Relaxed surfaces of Mn3N4 (Pnma)

Miller indices refer to the conventional cell with roughly a = 9.8 Å, b = 5.7 Å, c = 4.7 Å. A slab's termination, or an adsorbate's site, needn't be the most stable one. Unless it was free, the lattice is the bulk crystal's, which may come from another functional.

A (301) slab with Mn6 beyond the crystal's formula (60 Mn and 72 N atoms, net moment 3.8 μB), relaxed in r2SCAN:
132
Lattice="5.7012 0 0 0 17.3617 0 0 0 26.7128" pbc="T T F"
N 2.856 1.474 7.228
N 5.695 1.474 7.228
Mn 1.425 0.28 7.423
Mn 1.425 8.805 7.659
N 4.276 13.242 7.778
N 4.276 10.615 7.886
N 1.425 10.714 7.875
Mn 4.276 0.979 8.14
Mn 2.922 12.023 8.078
Mn 5.63 12.023 8.078
Mn 2.89 3.124 8.212
Mn 5.662 3.124 8.212
N 1.425 13.295 8.169
Mn 1.425 6.305 8.433
N 2.893 7.718 8.405
N 5.659 7.718 8.405
N 0.027 4.997 8.521
N 2.824 4.997 8.521
Mn 4.276 9 8.527
Mn 4.276 14.998 8.55
Mn 4.276 6.24 8.625
Mn 1.425 15.159 8.664
N 4.276 2.457 9.278
N 1.425 2.862 9.267
N 4.276 16.894 9.286
N 1.425 16.973 9.307
Mn 1.425 10.667 9.72
N 0.039 11.817 9.963
N 2.812 11.817 9.963
N 0.016 14.662 9.983
N 2.834 14.662 9.983
Mn 1.425 4.492 10.238
Mn 1.425 13.202 10.181
Mn 1.425 1.276 10.26
N 4.276 6.589 10.449
N 4.276 9.267 10.399
Mn 2.869 7.909 10.598
Mn 5.683 7.909 10.598
N 1.425 6.453 10.7
N 1.425 9.164 10.713
Mn 2.877 16.578 10.689
Mn 5.675 16.578 10.689
Mn 4.276 14.405 11.066
Mn 4.276 11.166 11.201
Mn 4.276 2.362 11.348
N 0.023 1.017 11.45
N 2.827 1.017 11.45
N 2.902 3.889 11.392
N 5.649 3.889 11.392
Mn 4.276 5.042 11.454
N 1.425 16.26 11.912
N 4.276 15.973 11.953
N 4.276 12.914 12.094
N 1.425 13.2 12.128
Mn 1.425 6.744 12.482
N 0.022 7.88 12.557
N 2.829 7.88 12.557
N 2.899 10.746 12.603
N 5.652 10.746 12.603
Mn 1.425 9.368 12.71
Mn 1.425 0.617 12.83
Mn 1.425 14.791 12.987
N 4.276 2.639 13.235
N 4.276 5.33 13.223
Mn 0 3.93 13.356
Mn 2.851 3.93 13.356
Mn 0 12.611 13.356
Mn 2.851 12.611 13.356
N 1.425 2.53 13.49
N 1.425 5.22 13.478
Mn 4.276 10.43 13.726
Mn 4.276 7.243 13.883
Mn 4.276 15.853 14.003
N 0.049 14.475 14.109
N 2.802 14.475 14.109
Mn 4.276 1.116 14.231
N 2.872 17.341 14.156
N 5.68 17.341 14.156
N 4.276 12.021 14.585
N 1.425 12.307 14.619
N 4.276 8.961 14.801
N 1.425 9.248 14.76
Mn 1.425 2.817 15.259
N 0.052 3.971 15.321
N 2.799 3.971 15.321
N 2.874 6.842 15.263
N 5.678 6.842 15.263
Mn 1.425 5.498 15.365
Mn 1.425 14.055 15.511
Mn 1.425 10.816 15.647
N 4.276 1.407 16.013
Mn 0.027 8.643 16.024
Mn 2.824 8.643 16.024
N 4.276 16.058 16
Mn 0.019 17.312 16.114
Mn 2.832 17.312 16.114
N 1.425 1.27 16.264
N 1.425 15.955 16.314
Mn 4.276 3.367 16.474
Mn 4.276 6.584 16.452
Mn 4.276 12.019 16.531
N 2.867 10.559 16.73
N 5.685 10.559 16.73
N 2.89 13.404 16.75
N 5.662 13.404 16.75
Mn 4.276 14.554 16.992
N 4.276 4.998 17.446
N 1.425 5.402 17.435
N 4.276 8.248 17.406
N 1.425 8.327 17.427
Mn 4.276 10.062 18.049
Mn 1.425 1.62 18.088
N 2.877 2.862 18.192
N 5.674 2.862 18.192
Mn 1.425 10.223 18.163
Mn 1.425 16.221 18.185
N 0.043 0.142 18.308
N 2.808 0.142 18.308
Mn 4.276 1.555 18.279
Mn 0.039 4.735 18.501
Mn 2.812 4.735 18.501
N 4.276 11.926 18.544
Mn 1.425 6.88 18.573
Mn 0.071 13.198 18.634
Mn 2.78 13.198 18.634
N 4.276 14.507 18.838
N 1.425 14.606 18.826
N 1.425 11.979 18.934
Mn 4.276 16.416 19.054
Mn 4.276 7.58 19.289
N 0.006 6.385 19.485
N 2.845 6.385 19.485

A (301) slab with Mn2 beyond the crystal's formula (56 Mn and 72 N atoms, net moment 12.3 μB), relaxed in r2SCAN:
128
Lattice="5.7012 0 0 0 17.3617 0 0 0 26.5156" pbc="T T F"
N 2.86 14.908 7.145
N 5.691 14.908 7.145
Mn 1.425 13.736 7.453
N 4.276 6.455 7.734
N 4.276 9.162 7.708
N 1.425 6.571 8.03
Mn 2.891 7.98 7.987
Mn 5.66 7.98 7.987
N 1.425 9.151 8.036
Mn 4.276 14.43 8.053
Mn 2.898 16.593 8.098
Mn 5.654 16.593 8.098
Mn 1.425 2.522 8.312
Mn 4.276 10.986 8.43
N 0.073 1.094 8.478
N 2.777 1.094 8.478
N 2.931 3.773 8.469
N 5.621 3.773 8.469
Mn 4.276 4.994 8.496
Mn 4.276 2.324 8.621
N 4.276 12.963 9.136
N 4.276 15.916 9.184
N 1.425 16.281 9.151
N 1.425 13.182 9.348
Mn 1.425 6.718 9.683
N 0.045 7.873 9.879
N 2.805 7.873 9.879
N 0.002 10.73 9.941
N 2.849 10.73 9.941
Mn 1.425 9.403 9.981
Mn 1.425 0.616 10.066
Mn 1.425 14.783 10.235
N 4.276 5.324 10.324
N 4.276 2.663 10.444
Mn 2.876 3.976 10.522
Mn 5.676 3.976 10.522
Mn 2.86 12.617 10.544
Mn 5.692 12.617 10.544
N 1.425 2.537 10.642
N 1.425 5.244 10.675
Mn 4.276 10.487 10.989
Mn 4.276 7.249 11.091
Mn 4.276 15.833 11.214
N 0.028 14.459 11.322
N 2.822 14.459 11.322
N 2.883 17.323 11.281
N 5.668 17.323 11.281
Mn 4.276 1.088 11.373
N 4.276 12.037 11.846
N 1.425 12.327 11.816
N 4.276 8.978 11.985
N 1.425 9.281 12.018
Mn 1.425 2.823 12.415
N 0.029 3.958 12.508
N 2.822 3.958 12.508
N 2.892 6.813 12.529
N 5.659 6.813 12.529
Mn 1.425 5.443 12.643
Mn 1.425 14.025 12.729
Mn 1.425 10.849 12.879
N 4.276 1.403 13.128
N 4.276 16.069 13.119
Mn 0 0 13.258
Mn 2.851 0 13.258
Mn 0 8.681 13.258
Mn 2.851 8.681 13.258
N 1.425 1.293 13.397
N 1.425 15.959 13.388
Mn 4.276 6.513 13.637
Mn 4.276 3.337 13.787
Mn 4.276 11.918 13.873
N 0.042 10.548 13.986
N 2.809 10.548 13.986
N 2.879 13.404 14.008
N 5.673 13.404 14.008
Mn 4.276 14.538 14.101
N 4.276 8.081 14.497
N 1.425 8.384 14.53
N 4.276 5.034 14.7
N 1.425 5.325 14.67
Mn 1.425 16.273 15.143
N 0.033 0.039 15.234
N 2.818 0.039 15.234
N 2.879 2.903 15.194
N 5.673 2.903 15.194
Mn 1.425 1.529 15.302
Mn 1.425 10.113 15.424
Mn 1.425 6.875 15.526
N 4.276 12.118 15.841
N 4.276 14.825 15.874
Mn 0.01 4.745 15.971
Mn 2.841 4.745 15.971
Mn 0.025 13.386 15.993
Mn 2.826 13.386 15.993
N 1.425 14.699 16.072
N 1.425 12.037 16.191
Mn 4.276 2.579 16.281
Mn 4.276 16.746 16.45
Mn 4.276 7.958 16.534
N 2.852 6.631 16.575
N 5.699 6.631 16.575
N 2.896 9.488 16.637
N 5.656 9.488 16.637
Mn 4.276 10.643 16.833
N 4.276 4.179 17.168
N 1.425 1.445 17.332
N 4.276 1.081 17.365
N 1.425 4.399 17.38
Mn 1.425 15.038 17.895
Mn 1.425 12.368 18.02
N 0.08 13.588 18.047
N 2.771 13.588 18.047
N 2.924 16.268 18.038
N 5.628 16.268 18.038
Mn 1.425 6.376 18.085
Mn 4.276 14.84 18.204
Mn 0.048 0.768 18.418
Mn 2.803 0.768 18.418
Mn 1.425 2.931 18.463
N 4.276 8.21 18.48
Mn 0.041 9.381 18.529
Mn 2.81 9.381 18.529
N 4.276 10.791 18.486
N 1.425 8.2 18.808
N 1.425 10.906 18.782
Mn 4.276 3.626 19.063
N 0.01 2.453 19.371
N 2.841 2.453 19.371

A (301) slab with Mn3N2 beyond the crystal's formula (48 Mn and 62 N atoms, net moment 3.6 μB), relaxed in r2SCAN:
110
Lattice="5.7012 0 0 0 17.3617 0 0 0 24.9207" pbc="T T F"
N 1.425 17.128 7.286
Mn 1.425 13.299 7.72
N 0.103 11.785 7.82
N 2.747 11.785 7.82
N 0.043 14.655 7.763
N 2.808 14.655 7.763
Mn 1.425 1.33 8.025
Mn 1.425 4.643 8.29
N 4.276 6.673 8.332
N 4.276 9.261 8.35
N 1.425 6.623 8.451
Mn 2.937 8.021 8.548
Mn 5.615 8.021 8.548
Mn 0.039 16.439 8.503
Mn 2.812 16.439 8.503
N 1.425 9.242 8.593
Mn 4.276 14.342 8.62
Mn 1.425 11.054 8.817
Mn 4.276 11.257 8.767
N 2.97 3.785 9.029
N 5.582 3.785 9.029
N 0.035 0.97 9.131
N 2.816 0.97 9.131
Mn 4.276 2.327 9.123
Mn 4.276 5.1 9.102
N 4.276 15.85 9.668
N 4.276 12.964 9.82
N 1.425 16.192 9.795
N 1.425 13.162 9.887
Mn 1.425 6.732 10.247
N 0.037 7.889 10.434
N 2.813 7.889 10.434
N 0.048 10.755 10.406
N 2.803 10.755 10.406
Mn 1.425 0.618 10.621
Mn 1.425 9.303 10.617
Mn 1.425 14.697 10.733
N 4.276 5.336 10.92
N 4.276 2.651 11.085
Mn 2.863 3.943 11.081
Mn 5.689 3.943 11.081
Mn 2.853 12.613 11.132
Mn 5.698 12.613 11.132
N 1.425 2.526 11.209
N 1.425 5.216 11.216
Mn 4.276 10.458 11.396
Mn 4.276 7.241 11.647
Mn 4.276 15.849 11.717
N 0.045 14.479 11.843
N 2.806 14.479 11.843
N 2.892 17.334 11.853
N 5.66 17.334 11.853
Mn 4.276 1.111 11.954
N 4.276 12.011 12.341
N 1.425 12.294 12.411
N 4.276 8.997 12.51
N 1.425 9.28 12.58
Mn 1.425 2.819 12.967
N 0.041 3.957 13.067
N 2.81 3.957 13.067
N 2.895 6.813 13.078
N 5.656 6.813 13.078
Mn 1.425 5.442 13.204
Mn 1.425 14.05 13.274
Mn 1.425 10.833 13.525
N 4.276 1.404 13.712
N 4.276 16.075 13.705
N 1.425 1.279 13.836
Mn 0.003 8.678 13.788
Mn 2.848 8.678 13.788
Mn 0.012 17.349 13.839
Mn 2.838 17.349 13.839
N 1.425 15.956 14.001
Mn 4.276 6.594 14.188
Mn 4.276 3.312 14.299
Mn 4.276 11.988 14.303
N 2.898 10.537 14.515
N 5.654 10.537 14.515
N 2.888 13.403 14.487
N 5.664 13.403 14.487
Mn 4.276 14.56 14.674
N 4.276 8.129 15.034
N 4.276 5.099 15.126
N 1.425 8.327 15.101
N 1.425 5.442 15.252
Mn 1.425 1.603 15.797
N 2.885 2.959 15.79
N 5.666 2.959 15.79
Mn 1.425 16.192 15.819
N 0.119 0.144 15.891
N 2.731 0.144 15.891
Mn 4.276 10.237 16.103
Mn 1.425 10.035 16.154
Mn 1.425 6.95 16.301
N 4.276 12.049 16.328
Mn 2.889 4.852 16.418
Mn 5.663 4.852 16.418
Mn 0.086 13.27 16.372
Mn 2.764 13.27 16.372
N 4.276 14.668 16.47
N 1.425 12.031 16.571
N 1.425 14.618 16.589
Mn 4.276 16.649 16.63
Mn 4.276 2.599 16.896
N 2.954 9.506 17.101
N 5.598 9.506 17.101
N 2.893 6.637 17.158
N 5.659 6.637 17.158
Mn 4.276 7.992 17.201
N 4.276 4.164 17.635

A (301) slab with Mn4N2 beyond the crystal's formula (58 Mn and 74 N atoms, net moment 0.9 μB), relaxed in r2SCAN:
132
Lattice="5.7012 0 0 0 17.3617 0 0 0 26.5156" pbc="T T F"
N 2.844 15.14 7.038
N 3.306 12.613 7.279
N 0.089 14.737 7.297
Mn 1.699 13.686 7.4
N 4.25 8.874 7.633
N 2.846 6.335 7.662
N 5.682 6.336 7.662
N 1.412 8.887 7.817
Mn 4.221 14.274 7.895
Mn 2.869 7.992 8.146
Mn 5.65 7.995 8.142
Mn 5.632 16.52 8.125
Mn 2.954 16.623 8.142
Mn 1.414 5.207 8.208
Mn 4.265 5.232 8.277
Mn 1.417 2.456 8.372
N 2.856 3.797 8.447
N 5.677 3.792 8.443
N 0.02 1.056 8.519
N 2.814 1.113 8.536
Mn 4.095 11.519 8.453
Mn 4.273 2.363 8.627
N 1.46 16.288 9.147
N 4.265 15.842 9.158
N 4.294 13.111 9.383
N 1.449 13.302 9.384
N 2.883 10.894 9.75
N 5.629 10.864 9.714
Mn 1.393 9.579 9.832
N 0.039 7.968 9.925
N 2.803 7.965 9.928
Mn 1.42 0.608 10.099
N 4.269 5.407 10.301
Mn 1.422 14.852 10.297
N 4.269 2.744 10.438
Mn 2.877 4.098 10.51
Mn 5.661 4.099 10.509
N 1.417 2.572 10.64
N 1.419 5.395 10.582
Mn 0.021 12.654 10.594
Mn 2.849 12.69 10.637
Mn 4.286 10.435 10.86
Mn 4.271 7.281 11.034
Mn 1.424 7.339 11.1
Mn 4.278 15.832 11.244
Mn 4.283 1.113 11.309
N 2.889 17.318 11.283
N 5.671 17.304 11.283
N 0.031 14.466 11.394
N 2.816 14.487 11.4
N 4.293 11.971 11.835
N 1.434 12.318 11.846
N 1.424 9.195 11.931
N 4.277 9.008 12.012
Mn 1.421 2.829 12.394
N 0.044 6.844 12.432
N 2.799 6.844 12.433
N 0.027 3.988 12.49
N 2.814 3.985 12.49
Mn 1.418 5.379 12.681
Mn 1.423 14.012 12.781
Mn 1.428 10.823 12.934
N 4.278 1.413 13.079
N 4.276 16.08 13.137
Mn 0 0 13.258
Mn 2.851 0 13.258
Mn 0 8.681 13.258
Mn 2.851 8.681 13.258
N 1.425 1.281 13.379
N 1.423 15.949 13.437
Mn 4.273 6.539 13.581
Mn 4.278 3.35 13.735
Mn 4.283 11.982 13.835
N 2.887 13.377 14.025
N 5.674 13.374 14.026
N 2.902 10.518 14.083
N 5.657 10.518 14.084
Mn 4.28 14.533 14.122
N 1.424 8.353 14.503
N 4.277 8.167 14.584
N 4.267 5.044 14.669
N 1.408 5.391 14.68
N 2.885 2.875 15.116
N 5.67 2.896 15.122
N 2.812 0.044 15.232
N 0.03 0.058 15.233
Mn 1.418 16.249 15.206
Mn 1.424 1.529 15.272
Mn 4.277 10.022 15.416
Mn 1.43 10.08 15.482
Mn 1.416 6.927 15.655
Mn 2.852 4.671 15.878
Mn 5.68 4.708 15.922
N 4.282 11.967 15.933
N 4.284 14.79 15.875
Mn 0.04 13.263 16.006
Mn 2.825 13.264 16.006
N 1.432 14.618 16.077
Mn 4.279 2.51 16.218
N 1.432 11.955 16.214
Mn 4.281 16.753 16.417
N 2.899 9.396 16.587
N 5.662 9.394 16.59
Mn 4.308 7.783 16.684
N 0.072 6.497 16.802
N 2.818 6.468 16.766
N 4.252 4.06 17.131
N 1.407 4.251 17.133
N 4.241 1.074 17.368
N 1.437 1.519 17.358
Mn 1.428 14.999 17.888
N 2.887 16.249 17.98
N 5.681 16.305 17.996
Mn 1.606 5.843 18.063
N 0.024 13.57 18.072
N 2.845 13.565 18.069
Mn 4.284 14.906 18.144
Mn 1.437 12.13 18.239
Mn 4.288 12.154 18.308
Mn 2.747 0.739 18.374
Mn 0.07 0.842 18.391
Mn 0.051 9.367 18.374
Mn 2.832 9.37 18.369
Mn 1.481 3.088 18.621
N 4.289 8.475 18.699
N 1.452 8.488 18.883
N 0.02 11.026 18.853
N 2.856 11.027 18.854
Mn 4.002 3.675 19.115
N 5.612 2.625 19.218
N 2.395 4.748 19.237
N 2.857 2.221 19.478

A (121) slab with S added as an adsorbate (48 Mn, 64 N and 1 S atoms, net moment 3.4 μB), relaxed in RPBE with the first 56 atoms held:
113
Lattice="4.0353 10.3178 0 -11.0859 0 0 0 0 24.2244" pbc="T T F"
N -6.641 3.759 5.953
N -3.465 0.275 6.385
N -6.332 0.933 6.513
N -0.435 1.307 6.471
Mn 0.64 6.145 6.867
N 1.321 7.767 6.939
N -4.059 8.178 6.877
Mn -6.867 2.525 7.048
Mn -2.851 9.569 7.022
Mn -5.361 4.568 7.069
N -1.446 8.573 7.147
Mn -2.026 0.9 7.184
N -7.087 8.643 7.189
Mn -4.56 1.535 7.343
Mn -8.113 6.972 7.413
Mn -2.535 7.032 7.433
N -3.518 5.178 7.496
N 2.01 5.29 7.527
Mn -10.323 1.828 7.575
N -6.306 6.115 7.628
Mn -5.643 7.785 7.591
N -0.953 5.911 7.7
Mn 0.337 9.19 7.805
N -2.809 2.329 7.95
N -8.467 2.426 7.965
Mn -1.831 4.121 7.996
N -5.566 3.054 8.223
N -0.02 3.316 8.381
N 2.028 10.063 8.601
N -4.573 0.409 8.809
N -3.482 10.008 8.755
N -10.359 0.592 8.989
Mn -9.311 4.018 9
Mn -7.31 9.159 9.097
N -8.139 7.367 9.236
Mn -3.416 5.573 9.288
N -2.74 7.254 9.282
N -5.551 8.125 9.382
N 0.032 8.089 9.538
Mn -8.588 1.224 9.555
Mn -6.142 0.3 9.724
Mn -2.959 1.133 9.655
Mn -1.011 6.349 9.701
Mn -6.521 6.368 9.65
Mn 0.156 2.148 9.795
N -7.506 4.581 9.855
N -2.024 4.618 9.907
N -4.951 5.286 10.119
N 0.75 5.441 10.108
Mn 1.387 7.107 10.133
Mn -5.8 3.479 10.233
Mn -3.789 8.685 10.27
N -6.823 1.777 10.462
N -1.412 1.83 10.563
N -3.992 2.614 10.649
N -9.466 2.706 10.59
N 3.43 9.384 11.117
N -2.036 9.472 11.077
N -4.615 10.256 11.162
N 0.792 10.31 11.264
Mn -2.241 3.404 11.454
Mn -0.227 8.6 11.489
Mn -7.434 4.98 11.593
N -6.78 6.644 11.608
N -1.076 6.796 11.611
N -4.007 7.464 11.819
N 1.478 7.508 11.87
Mn -6.192 9.949 11.908
Mn -3.916 1.47 12.002
Mn -5.035 5.734 12.029
Mn -7.106 0.627 12.067
Mn 0.499 5.723 12.077
Mn -1.477 0.547 12.163
N -6.08 4.001 12.202
N -0.479 3.971 12.334
N -3.303 4.83 12.442
Mn -2.618 6.505 12.436
N -8.96 4.726 12.523
Mn -9.8 2.94 12.634
N 0.295 1.181 12.725
Mn -7.785 8.08 12.697
N -5.493 1.348 12.923
N -2.536 2.076 12.97
N -8.056 2.022 13.131
N -6.004 8.777 13.315
N -0.461 9.017 13.5
Mn -4.2 7.966 13.721
N -3.221 9.749 13.767
N 2.445 9.663 13.758
Mn -6.31 2.822 13.908
N -5.121 6.173 14.038
Mn -0.408 4.302 14.123
N 0.279 5.966 14.123
N -7.973 6.8 14.12
Mn -6.792 10.257 14.129
N -2.525 6.903 14.23
Mn -3.518 5.058 14.297
Mn -5.504 0.207 14.386
Mn -9.024 5.118 14.399
Mn -8.033 0.861 14.538
N 1.034 3.432 14.528
N -4.576 3.488 14.567
Mn -3.16 2.5 14.706
Mn -0.675 7.515 14.662
Mn 0.842 9.552 14.672
N -1.983 3.93 14.851
N -7.312 4.277 14.891
Mn -6.664 6.049 14.959
N -9.639 0.453 15.239
N -3.739 0.815 15.214
N -6.583 1.478 15.342
N 0.613 8.319 15.77
S -7.762 4.71 16.491

A (121) slab with S added as an adsorbate (48 Mn, 64 N and 1 S atoms, net moment 2.4 μB), relaxed in RPBE with the first 56 atoms held:
113
Lattice="4.0353 10.3178 0 -11.0859 0 0 0 0 24.2244" pbc="T T F"
N -6.641 3.759 5.953
N -3.465 0.275 6.385
N -6.332 0.933 6.513
N -0.435 1.307 6.471
Mn 0.64 6.145 6.867
N 1.321 7.767 6.939
N -4.059 8.178 6.877
Mn -6.867 2.525 7.048
Mn -2.851 9.569 7.022
Mn -5.361 4.568 7.069
N -1.446 8.573 7.147
Mn -2.026 0.9 7.184
N -7.087 8.643 7.189
Mn -4.56 1.535 7.343
Mn -8.113 6.972 7.413
Mn -2.535 7.032 7.433
N -3.518 5.178 7.496
N 2.01 5.29 7.527
Mn -10.323 1.828 7.575
N -6.306 6.115 7.628
Mn -5.643 7.785 7.591
N -0.953 5.911 7.7
Mn 0.337 9.19 7.805
N -2.809 2.329 7.95
N -8.467 2.426 7.965
Mn -1.831 4.121 7.996
N -5.566 3.054 8.223
N -0.02 3.316 8.381
N 2.028 10.063 8.601
N -4.573 0.409 8.809
N -3.482 10.008 8.755
N -10.359 0.592 8.989
Mn -9.311 4.018 9
Mn -7.31 9.159 9.097
N -8.139 7.367 9.236
Mn -3.416 5.573 9.288
N -2.74 7.254 9.282
N -5.551 8.125 9.382
N 0.032 8.089 9.538
Mn -8.588 1.224 9.555
Mn -6.142 0.3 9.724
Mn -2.959 1.133 9.655
Mn -1.011 6.349 9.701
Mn -6.521 6.368 9.65
Mn 0.156 2.148 9.795
N -7.506 4.581 9.855
N -2.024 4.618 9.907
N -4.951 5.286 10.119
N 0.75 5.441 10.108
Mn 1.387 7.107 10.133
Mn -5.8 3.479 10.233
Mn -3.789 8.685 10.27
N -6.823 1.777 10.462
N -1.412 1.83 10.563
N -3.992 2.614 10.649
N -9.466 2.706 10.59
N 3.463 9.38 11.138
N -2.043 9.475 11.08
N -4.633 10.263 11.169
N 0.795 10.305 11.253
Mn -2.238 3.406 11.455
Mn -0.234 8.604 11.485
Mn -7.421 4.985 11.59
N -6.777 6.651 11.614
N -1.079 6.795 11.606
N -4.013 7.48 11.824
N 1.482 7.501 11.866
Mn -3.913 1.465 11.995
Mn -5.019 5.746 12.023
Mn -6.181 9.93 11.988
Mn -1.475 0.539 12.149
Mn -7.112 0.639 12.073
Mn 0.49 5.709 12.074
N -6.064 4.002 12.189
N -0.478 3.955 12.344
N -3.282 4.845 12.437
Mn -2.618 6.529 12.441
N -8.978 4.703 12.491
Mn -9.795 2.91 12.646
Mn -7.807 8.064 12.718
N 0.285 1.163 12.771
N -5.478 1.359 12.899
N -2.542 2.076 12.966
N -8.048 2.034 13.15
N -6.034 8.778 13.41
N -0.479 9.022 13.495
Mn -4.202 7.976 13.74
N 2.365 9.611 13.69
N -3.21 9.757 13.788
Mn -6.345 2.924 13.895
N -5.067 6.182 14.023
Mn -0.385 4.299 14.132
N 0.278 5.968 14.095
N -8.055 6.788 14.177
N -2.51 6.918 14.235
Mn -6.959 10.229 14.207
Mn -5.464 0.215 14.35
Mn -8.996 5.109 14.312
Mn -3.488 5.065 14.292
N 1.053 3.439 14.543
Mn -7.928 0.9 14.592
N -4.569 3.516 14.563
Mn -3.168 2.518 14.7
Mn -0.669 7.511 14.657
Mn 0.817 9.547 14.683
N -7.337 4.325 14.787
Mn -6.671 5.959 14.847
N -1.967 3.913 14.851
N -3.74 0.825 15.213
N -9.49 0.54 15.345
N -6.534 1.51 15.355
N 0.611 8.312 15.781
S -10.651 0.277 16.462

A (121) slab with S added as an adsorbate (48 Mn, 64 N and 1 S atoms, net moment 4.1 μB), relaxed in RPBE with the first 56 atoms held:
113
Lattice="4.0353 10.3178 0 -11.0859 0 0 0 0 24.2244" pbc="T T F"
N -6.641 3.759 5.953
N -3.465 0.275 6.385
N -6.332 0.933 6.513
N -0.435 1.307 6.471
Mn 0.64 6.145 6.867
N 1.321 7.767 6.939
N -4.059 8.178 6.877
Mn -6.867 2.525 7.048
Mn -2.851 9.569 7.022
Mn -5.361 4.568 7.069
N -1.446 8.573 7.147
Mn -2.026 0.9 7.184
N -7.087 8.643 7.189
Mn -4.56 1.535 7.343
Mn -8.113 6.972 7.413
Mn -2.535 7.032 7.433
N -3.518 5.178 7.496
N 2.01 5.29 7.527
Mn -10.323 1.828 7.575
N -6.306 6.115 7.628
Mn -5.643 7.785 7.591
N -0.953 5.911 7.7
Mn 0.337 9.19 7.805
N -2.809 2.329 7.95
N -8.467 2.426 7.965
Mn -1.831 4.121 7.996
N -5.566 3.054 8.223
N -0.02 3.316 8.381
N 2.028 10.063 8.601
N -4.573 0.409 8.809
N -3.482 10.008 8.755
N -10.359 0.592 8.989
Mn -9.311 4.018 9
Mn -7.31 9.159 9.097
N -8.139 7.367 9.236
Mn -3.416 5.573 9.288
N -2.74 7.254 9.282
N -5.551 8.125 9.382
N 0.032 8.089 9.538
Mn -8.588 1.224 9.555
Mn -6.142 0.3 9.724
Mn -2.959 1.133 9.655
Mn -1.011 6.349 9.701
Mn -6.521 6.368 9.65
Mn 0.156 2.148 9.795
N -7.506 4.581 9.855
N -2.024 4.618 9.907
N -4.951 5.286 10.119
N 0.75 5.441 10.108
Mn 1.387 7.107 10.133
Mn -5.8 3.479 10.233
Mn -3.789 8.685 10.27
N -6.823 1.777 10.462
N -1.412 1.83 10.563
N -3.992 2.614 10.649
N -9.466 2.706 10.59
N 3.436 9.385 11.128
N -2.041 9.47 11.075
N -4.619 10.257 11.163
N 0.789 10.312 11.266
Mn -2.24 3.403 11.457
Mn -0.233 8.603 11.492
Mn -7.414 4.979 11.585
N -6.782 6.649 11.609
N -1.085 6.795 11.608
N -4.014 7.471 11.833
N 1.476 7.508 11.87
Mn -6.189 9.944 11.928
Mn -3.92 1.473 12.004
Mn -5.043 5.727 12.029
Mn -7.106 0.633 12.073
Mn 0.493 5.723 12.079
Mn -1.478 0.548 12.166
N -6.063 3.989 12.181
N -0.471 3.966 12.346
N -3.292 4.828 12.449
Mn -2.627 6.509 12.442
N -8.966 4.726 12.483
Mn -9.799 2.931 12.635
N 0.294 1.18 12.738
Mn -7.798 8.09 12.725
N -5.489 1.348 12.912
N -2.539 2.082 12.971
N -8.059 2.022 13.128
N -6.014 8.772 13.335
N -0.471 9.022 13.506
Mn -4.224 7.949 13.744
N 2.434 9.661 13.748
N -3.226 9.756 13.778
Mn -6.345 2.892 13.934
N -5.152 6.126 13.985
Mn -0.373 4.314 14.134
N 0.292 5.977 14.101
N -7.986 6.801 14.144
N -2.547 6.893 14.24
Mn -6.794 10.259 14.152
Mn -8.927 5.14 14.303
Mn -3.499 5.051 14.296
Mn -5.501 0.23 14.382
Mn -8.029 0.871 14.541
N 1.072 3.464 14.532
N -4.58 3.502 14.563
Mn -3.169 2.525 14.702
Mn -0.682 7.508 14.669
Mn 0.834 9.557 14.669
N -1.966 3.923 14.839
N -7.296 4.329 14.756
Mn -6.673 5.973 14.955
N -9.621 0.488 15.237
N -3.725 0.839 15.195
N -6.588 1.49 15.342
N 0.605 8.33 15.766
S -6.339 6.553 16.869

A (100) slab (24 Mn and 32 N atoms), relaxed in r2SCAN:
56
Lattice="4.7689 0 0 0 5.7012 0 0 0 33.6982" pbc="T T F"
Mn 4.621 1.425 7.489
N 3.559 2.862 7.856
N 3.559 5.69 7.856
Mn 4.323 4.276 8.522
N 1.268 4.276 8.743
N 1.249 1.425 8.785
Mn 2.389 2.89 9.452
Mn 2.389 5.662 9.452
N 3.594 4.276 10.173
Mn 0.397 1.425 10.375
N 3.366 1.425 10.351
N 1.251 0.051 11.123
N 1.251 2.799 11.123
Mn 0.031 4.276 11.794
Mn 2.43 1.425 12.056
N 3.632 2.892 12.749
N 3.632 5.66 12.749
N 0.968 4.276 13.52
Mn 2.77 4.276 13.49
N 1.232 1.425 13.697
Mn 0.008 2.852 14.391
Mn 0.008 5.7 14.391
N 3.557 4.276 15.095
Mn 2.011 1.425 15.303
N 3.817 1.425 15.265
N 1.148 0.038 16.039
N 1.148 2.812 16.039
Mn 2.359 4.276 16.727
Mn 4.744 1.425 16.98
N 3.533 2.889 17.669
N 3.533 5.663 17.669
N 1.433 4.276 18.443
Mn 4.396 4.276 18.404
N 1.173 1.425 18.613
Mn 2.393 0.001 19.316
Mn 2.393 2.849 19.316
N 3.617 4.276 20.01
Mn 0.387 1.425 20.218
N 3.354 1.425 20.187
N 1.25 0.041 20.959
N 1.25 2.809 20.959
Mn 0.047 4.276 21.652
Mn 2.417 1.425 21.914
N 3.638 2.902 22.584
N 3.638 5.65 22.584
Mn 2.783 4.276 23.332
N 0.984 4.276 23.357
N 1.212 1.425 23.535
Mn 0.007 0.039 24.255
Mn 0.007 2.812 24.255
N 3.636 4.276 24.923
N 3.655 1.425 24.965
Mn 1.941 1.425 25.185
N 1.177 0.011 25.851
N 1.177 2.839 25.851
Mn 2.239 4.276 26.219
